Relaxed crystal structures

Bi12SiO20 (I23), relaxed in HSE06:
{"group": "I23", "cell": {"a": 10.167}, "sites": [["Bi", "24f", 0.0175, 0.1763, 0.3174], ["Si", "2a", 0, 0, 0], ["O", "8c", 0.196, 0.196, 0.196], ["O", "8c", 0.4063, 0.4063, 0.4063], ["O", "24f", 0.0143, 0.366, 0.7463]]}

Sb12SiO20 (I23), relaxed in HSE06:
{"group": "I23", "cell": {"a": 9.935}, "sites": [["Sb", "24f", 0.0236, 0.1743, 0.3183], ["Si", "2a", 0, 0, 0], ["O", "8c", 0.1929, 0.1929, 0.1929], ["O", "8c", 0.4042, 0.4042, 0.4042], ["O", "24f", 0.0196, 0.3591, 0.735]]}

PbBi12O20 (I23), relaxed in HSE06:
{"group": "I23", "cell": {"a": 10.32}, "sites": [["Bi", "24f", 0.0173, 0.1775, 0.32], ["Pb", "2a", 0, 0, 0], ["O", "8c", 0.1878, 0.1878, 0.1878], ["O", "8c", 0.3849, 0.3849, 0.3849], ["O", "24f", 0.0104, 0.3661, 0.7382]]}

Bi12SiO20 (I-4), relaxed in HSE06:
{"group": "I-4", "cell": {"a": 13.879, "c": 5.61}, "sites": [["Si", "2a", 0, 0, 0], ["Bi", "8g", 0.236, 0.8436, 1.0165], ["Bi", "8g", 0.1901, 0.039, 0.4997], ["Bi", "8g", 0.386, 0.0975, 0.0004], ["O", "8g", 0.048, 0.9147, 0.1703], ["O", "8g", 0.2724, 0.1645, 0.1785], ["O", "8g", 0.2791, 0.1382, 0.6714], ["O", "8g", 0.3296, 0.9788, 0.2487], ["O", "8g", 0.2525, 0.9213, 0.6709]]}

Bi12GeO20 (I-4), relaxed in HSE06:
{"group": "I-4", "cell": {"a": 13.941, "c": 5.629}, "sites": [["Ge", "2a", 0, 0, 0], ["Bi", "8g", 0.2361, 0.8445, 0.0162], ["Bi", "8g", 0.1939, 0.0399, 0.4906], ["Bi", "8g", 0.386, 0.0994, -0.002], ["O", "8g", 0.0572, 0.9123, 0.1807], ["O", "8g", 0.273, 0.166, 0.1754], ["O", "8g", 0.2829, 0.1373, 0.6679], ["O", "8g", 0.328, 0.98, 0.2517], ["O", "8g", 0.2522, 0.9222, 0.6711]]}

SiAs12O20 (I-4), relaxed in HSE06:
{"group": "I-4", "cell": {"a": 12.22, "c": 8.319}, "sites": [["Si", "2a", 0, 0, 0], ["As", "8g", 0.2794, 0.8017, 0.8355], ["As", "8g", 0.1594, 0.0092, 0.6951], ["As", "8g", 0.3761, 0.0894, 0.1467], ["O", "8g", -0.0237, 0.893, 0.1103], ["O", "8g", 0.3189, 0.2108, 0.2319], ["O", "8g", 0.2671, 0.095, 0.763], ["O", "8g", 0.3695, 1.0153, 0.3349], ["O", "8g", 0.235, 0.8873, 0.6715]]}

SiAs12O20 (I-4), relaxed in HSEsol:
{"group": "I-4", "cell": {"a": 12.091, "c": 7.923}, "sites": [["Si", "2a", 0, 0, 0], ["As", "8g", 0.279, 0.8021, 0.8384], ["As", "8g", 0.1603, 0.0068, 0.6824], ["As", "8g", 0.3754, 0.0876, 0.1418], ["O", "8g", 0.9701, 0.8944, 0.1166], ["O", "8g", 0.3192, 0.2102, 0.2313], ["O", "8g", 0.2655, 0.0938, 0.7606], ["O", "8g", 0.371, 0.0156, 0.3414], ["O", "8g", 0.2383, 0.8852, 0.6605]]}

Sb12SiO20 (I-4), relaxed in HSE06:
{"group": "I-4", "cell": {"a": 13.362, "c": 7.604}, "sites": [["Si", "2a", 0, 0, 0], ["Sb", "8g", 0.2629, 0.8201, 0.8816], ["Sb", "8g", 0.1634, 0.0219, 0.6488], ["Sb", "8g", 0.3678, 0.0674, 0.1088], ["O", "8g", -0.0013, 0.8994, 0.1205], ["O", "8g", 0.2752, 0.1651, 0.2076], ["O", "8g", 0.2535, 0.1237, 0.7357], ["O", "8g", 0.3642, 0.9931, 0.3333], ["O", "8g", 0.2491, 0.906, 0.6719]]}

Bi12O17(CO3) (R3), relaxed in HSE06:
{"group": "R3", "cell": {"a": 14.386, "c": 9.072}, "sites": [["Bi", "9b", 0.1454, 0.1516, 0.3408], ["Bi", "9b", 0.0634, 0.2927, 0.0733], ["Bi", "9b", 0.9625, 0.7303, 0.8951], ["Bi", "9b", 0.8364, 0.855, 0.6915], ["C", "3a", 0, 0, 0.0613], ["O", "3a", 0, 0, 0.3828], ["O", "3a", 0, 0, 0.7314], ["O", "9b", 0.1355, 0.2588, 0.858], ["O", "9b", 0.9511, 0.8967, 0.0648], ["O", "9b", 0.0274, 0.6946, 0.0748], ["O", "9b", 0.8019, 0.9554, 0.5682], ["O", "9b", 0.2085, 0.0531, 0.3881], ["O", "9b", 0.9618, 0.3006, 0.921]]}

Bi12GeO20 (I23), relaxed in HSE06:
{"group": "I23", "cell": {"a": 10.214}, "sites": [["Bi", "24f", 0.0178, 0.1766, 0.3183], ["Ge", "2a", 0, 0, 0], ["O", "8c", 0.1939, 0.1939, 0.1939], ["O", "8c", 0.4, 0.4, 0.4], ["O", "24f", 0.0134, 0.3658, 0.7443]]}
